Relaxed surfaces of ZnGa2TiN4 (I-42m)

Miller indices refer to the conventional cell with roughly a = 4.5 Å, c = 9.0 Å. A slab's termination, or an adsorbate's site, needn't be the most stable one. Unless it was free, the lattice is the bulk crystal's, which may come from another functional.

A (110) slab (8 Ga, 16 N, 4 Ti and 4 Zn atoms), relaxed in r2SCAN+rVV10 with the first 16 atoms held:
32
Lattice="5.562 0 0 -1.9048 5.2257 0 0 0 25.9287" pbc="T T F"
Zn 0 0 10.539
N 1.905 0.695 10.539
Ti 1.829 2.613 10.539
N 3.657 3.198 10.539
Ga 2.781 0 12.134
Ga -0.952 2.613 12.134
N 0.876 3.279 12.067
N 4.61 0.666 12.2
Ti 0 0 13.728
N 1.828 0.585 13.728
Zn 1.829 2.613 13.728
N 3.733 3.307 13.728
Ga 2.781 0 15.323
N 4.61 0.666 15.256
Ga -0.952 2.613 15.323
N 0.876 3.279 15.39
Ti -1.89 5.215 7.294
N 1.726 0.588 7.411
N 3.696 3.403 7.411
Zn 2.014 2.483 7.597
N 4.594 0.677 8.816
Ga -0.94 2.619 8.918
Ga 0.874 5.212 8.918
N 0.868 3.285 9.007
N 1.883 0.692 16.933
N 3.651 3.22 16.933
Zn 5.556 0.004 17.015
Ti 1.832 2.611 16.952
Ga -0.802 2.448 18.305
Ga 1.082 5.141 18.305
N 0.853 3.296 18.43
N 4.599 0.674 18.689

A (102) slab (14 Ga, 28 N, 7 Ti and 7 Zn atoms), relaxed in r2SCAN+rVV10:
56
Lattice="4.5102 0 0 0 12.8229 0 0 0 24.4161" pbc="T T F"
N 1.199 1.715 7.315
N 0.932 4.962 7.416
Ti 4.41 6.426 7.351
N 1.017 7.911 7.48
N 1.096 11.175 7.492
Zn 0.234 0.091 7.555
Ga 0.24 3.223 7.656
Ga 0.205 9.593 7.72
Ga 2.255 1.638 8.913
Ti 2.268 11.255 8.938
N 3.327 0.031 9
N 3.406 3.212 9.032
Zn 2.235 4.84 8.998
N 3.418 6.46 8.982
Ga 2.24 7.978 9.009
N 3.285 9.597 8.953
N 1.074 1.671 10.542
Ga 4.503 0.047 10.571
Ti 4.486 3.232 10.645
Ga 4.493 6.422 10.613
N 1.147 7.985 10.623
Zn 4.501 9.664 10.634
N 1.165 11.307 10.557
N 1.067 4.816 10.675
N 3.414 0.005 12.186
Zn 2.227 1.652 12.208
N 3.414 3.3 12.23
Ga 2.234 4.844 12.242
N 3.309 6.476 12.16
Ti 2.233 8.064 12.208
Ga 2.234 11.284 12.174
N 3.309 9.652 12.256
N 1.067 11.312 13.741
Ti 4.486 0.073 13.771
Ga 4.503 3.258 13.845
Zn 4.501 6.464 13.782
N 1.147 8.143 13.793
Ga 4.493 9.706 13.803
N 1.074 1.634 13.874
N 1.165 4.821 13.859
N 3.406 0.092 15.384
N 3.327 3.274 15.416
Ga 2.24 8.15 15.407
N 3.418 9.668 15.434
Zn 2.235 11.288 15.418
Ga 2.255 1.667 15.504
Ti 2.268 4.873 15.478
N 3.285 6.531 15.463
Ga 0.205 6.534 16.696
Ga 0.24 0.081 16.76
Zn 0.234 3.214 16.861
N 1.096 4.952 16.924
N 1.017 8.217 16.936
N 0.932 11.166 17
N 1.199 1.59 17.101
Ti 4.41 9.702 17.065

A (101) slab (12 Ga, 24 N, 6 Ti and 6 Zn atoms), relaxed in r2SCAN+rVV10 with the first 18 atoms held:
48
Lattice="5.562 0 0 -1.9048 8.2457 0 0 0 26.8268" pbc="T T F"
Zn 3.733 0.811 11.392
Zn 0 4.934 11.392
N 1.829 0.371 11.93
N 3.657 4.494 11.93
Ga 0.952 2.045 12.403
Ga 2.781 6.167 12.403
N 4.686 1.674 12.961
N 0.952 5.797 12.961
Ti 3.733 3.278 13.413
Ti 0 7.401 13.413
N 1.905 2.907 13.866
N 3.734 7.03 13.866
Ga 4.686 0.389 14.424
Ga 0.952 4.511 14.424
N -0.876 4.038 14.897
N 0.952 8.16 14.897
Zn 1.905 1.622 15.435
Zn 3.733 5.745 15.435
Zn 5.429 0.08 7.681
N 1.786 7.81 7.78
N 0.013 3.62 8.004
Ga 2.887 1.036 8.591
Ga -0.898 5.049 8.619
N 1.064 0.806 8.87
N 2.841 5.025 8.956
Ti 0.055 2.479 9.338
Ti 1.845 6.532 9.258
N 3.727 2.13 9.839
N 0.015 6.234 9.811
Ga 2.737 3.721 10.372
Ga -0.967 7.772 10.426
N 2.756 7.346 10.818
N 0.955 3.239 10.887
N 0.011 1.187 15.944
N 1.839 5.29 16.002
Ga 4.722 2.827 16.441
Ga 0.932 6.945 16.417
N 2.887 2.5 17.002
N -0.874 6.623 17.011
Ti 0.05 0.028 17.511
Ti 1.86 4.054 17.54
N 0.068 3.75 17.869
N 1.804 7.906 17.963
Ga -1.062 5.158 18.188
Ga 2.566 1.132 18.259
N 0.922 0.742 18.871
N 2.844 4.852 18.997
Zn 2.102 6.503 19.109

A (110) slab (12 Ga, 24 N, 6 Ti and 6 Zn atoms), relaxed in r2SCAN+rVV10 with the first 16 atoms held:
48
Lattice="5.562 0 0 -1.9048 5.2257 0 0 0 32.307" pbc="T T F"
Ti 0 0 13.728
N 1.828 0.585 13.728
Zn 1.829 2.613 13.728
N 3.733 3.307 13.728
Ga 2.781 0 15.323
N 4.61 0.666 15.256
Ga -0.952 2.613 15.323
N 0.876 3.279 15.39
Zn 0 0 16.918
N 1.905 0.695 16.918
Ti 1.829 2.613 16.918
N 3.657 3.198 16.918
N 0.876 3.279 18.445
Ga 2.781 0 18.512
Ga -0.952 2.613 18.512
N 4.61 0.666 18.579
Ti -1.881 5.209 7.288
N 1.732 0.583 7.416
N 3.702 3.399 7.416
Zn 2.022 2.478 7.621
N 4.594 0.678 8.803
Ga -0.932 2.616 8.923
Ga 0.88 5.206 8.923
N 0.878 3.278 9.032
Zn 5.557 0.004 10.496
N 1.908 0.693 10.539
N 3.66 3.196 10.539
Ti 1.836 2.608 10.575
Ga 2.783 0.002 12.133
Ga 4.608 2.611 12.133
N 0.872 3.282 12.082
N 4.616 0.662 12.187
Ti 5.557 0.003 20.115
N 1.826 0.584 20.105
Zn 1.83 2.612 20.111
N 3.734 3.31 20.105
N 4.613 0.664 21.647
Ga -0.941 2.614 21.682
Ga 0.879 5.214 21.682
N 0.892 3.269 21.778
N 1.894 0.68 23.303
Ti 1.85 2.598 23.334
N 3.667 3.213 23.303
Zn -1.899 5.222 23.399
Ga -0.788 2.44 24.676
Ga 1.095 5.13 24.676
N 0.868 3.285 24.808
N 4.607 0.668 25.065

A (102) slab (22 Ga, 44 N, 11 Ti and 11 Zn atoms), relaxed in r2SCAN+rVV10 with the first 26 atoms held:
88
Lattice="4.5102 0 0 0 12.8229 0 0 0 30.8272" pbc="T T F"
N 3.336 9.65 12.258
Ti 0 0.066 13.811
Ga 0 3.272 13.811
N 1.175 4.825 13.828
Zn 0 6.478 13.811
N 1.175 8.13 13.794
Ga 0 9.683 13.811
N 1.08 11.303 13.761
N 1.08 1.652 13.86
N 3.43 0.132 15.396
Ga 2.255 1.685 15.414
N 3.336 3.305 15.364
Ti 2.255 4.891 15.414
Ga 2.255 8.097 15.414
N 3.43 9.65 15.431
Zn 2.255 11.303 15.414
N 3.336 6.477 15.463
Ga 0 0.099 17.016
N 1.175 1.652 17.034
Zn 0 3.305 17.016
N 1.175 4.957 16.999
Ga 0 6.511 17.016
N 1.08 8.13 16.967
Ti 0 9.716 17.016
N 1.08 11.302 17.066
N 3.336 0.132 18.569
N 1.218 1.709 7.314
Ti 4.429 6.429 7.343
N 0.947 4.961 7.399
N 1.038 7.912 7.476
N 1.117 11.176 7.506
Zn 0.25 0.088 7.569
Ga 0.26 3.221 7.643
Ga 0.224 9.594 7.723
Ga 2.273 1.635 8.912
N 3.346 0.03 9.017
N 3.422 3.211 9.017
Zn 2.253 4.842 8.979
N 3.437 6.46 8.973
Ga 2.259 7.979 9.007
N 3.306 9.597 8.957
Ti 2.287 11.254 8.953
N 1.09 1.668 10.544
Ga 0.009 0.043 10.592
Ti 4.505 3.232 10.627
Ga 0.001 6.428 10.607
N 1.168 7.985 10.62
Zn 0.013 9.664 10.638
N 1.187 11.308 10.574
N 1.083 4.818 10.655
N 3.438 0.003 12.218
Zn 2.25 1.647 12.196
N 3.423 3.304 12.203
Ga 2.253 4.855 12.21
N 3.332 6.477 12.155
Ti 2.254 8.063 12.208
Ga 2.253 11.279 12.196
Ti 2.254 1.719 18.619
Ga 2.253 4.927 18.617
N 3.423 6.478 18.624
Zn 2.25 8.135 18.631
N 3.438 9.779 18.609
Ga 2.253 11.326 18.631
N 3.332 3.305 18.672
Zn 0.013 0.119 20.189
N 1.168 1.798 20.207
Ga 0.001 3.355 20.22
N 1.083 4.964 20.172
Ti 4.505 6.55 20.2
Ga 0.009 9.74 20.235
N 1.09 8.114 20.284
N 1.187 11.297 20.253
Ga 2.259 1.803 21.82
Zn 2.253 4.941 21.848
N 3.422 6.571 21.81
N 3.346 9.753 21.811
N 3.306 0.186 21.87
N 3.437 3.322 21.854
Ga 2.273 8.148 21.915
Ti 2.287 11.352 21.874
Ga 0.224 0.189 23.104
Ga 0.26 6.561 23.185
Zn 0.25 9.694 23.258
N 1.117 11.429 23.321
N 1.038 1.87 23.351
N 0.947 4.821 23.428
Ti 4.429 3.353 23.485
N 1.218 8.073 23.513
